Relaxed surfaces of ZrTe (P-6m2)

Miller indices refer to the conventional cell with roughly a = 3.8 Å, c = 3.9 Å. A slab's termination, or an adsorbate's site, needn't be the most stable one. Unless it was free, the lattice is the bulk crystal's, which may come from another functional.

A (10-10) slab with H added as an adsorbate (1 H, 6 Te and 6 Zr atoms), relaxed in r2SCAN with the first 6 atoms held:
13
Lattice="3.8058 3.8687 0 -3.8058 3.8687 0 0 0 22.6906" pbc="T T F"
Te -1.903 1.934 6.144
Te 1.903 1.934 6.144
Zr 0 0 7.385
Zr 0 3.869 7.385
Te 0 1.934 9.546
Te 0 5.803 9.546
Zr 1.903 3.869 10.57
Zr -1.903 3.869 10.712
Te 1.903 2.148 12.873
Te 1.903 5.593 12.872
Zr -3.481 3.871 13.787
Zr -0.325 3.871 13.787
H -1.903 3.87 15.118

A (10-10) slab with H added as an adsorbate (1 H, 6 Te and 6 Zr atoms), relaxed in r2SCAN with the first 6 atoms held:
13
Lattice="3.8058 3.8687 0 -3.8058 3.8687 0 0 0 22.6906" pbc="T T F"
Te -1.903 1.934 6.144
Te 1.903 1.934 6.144
Zr 0 0 7.385
Zr 0 3.869 7.385
Te 0 1.934 9.546
Te 0 5.803 9.546
Zr -1.886 3.869 10.647
Zr 1.886 3.869 10.647
Te -1.903 1.934 12.871
Te 1.903 1.934 12.871
Zr 0 3.869 13.652
Zr 0 0 13.883
H 0 0 15.774

A (10-10) slab (6 Te and 6 Zr atoms), relaxed in r2SCAN with the first 6 atoms held:
12
Lattice="3.8058 3.8687 0 -3.8058 3.8687 0 0 0 22.6906" pbc="T T F"
Te -1.903 1.934 6.144
Te 1.903 1.934 6.144
Zr 0 0 7.385
Zr 0 3.869 7.385
Te 0 1.934 9.546
Te 0 5.803 9.546
Zr 1.903 3.869 10.612
Zr -1.903 3.869 10.701
Te 1.903 2.061 12.881
Te 1.903 5.676 12.881
Zr -3.637 3.869 13.669
Zr -0.169 3.869 13.669
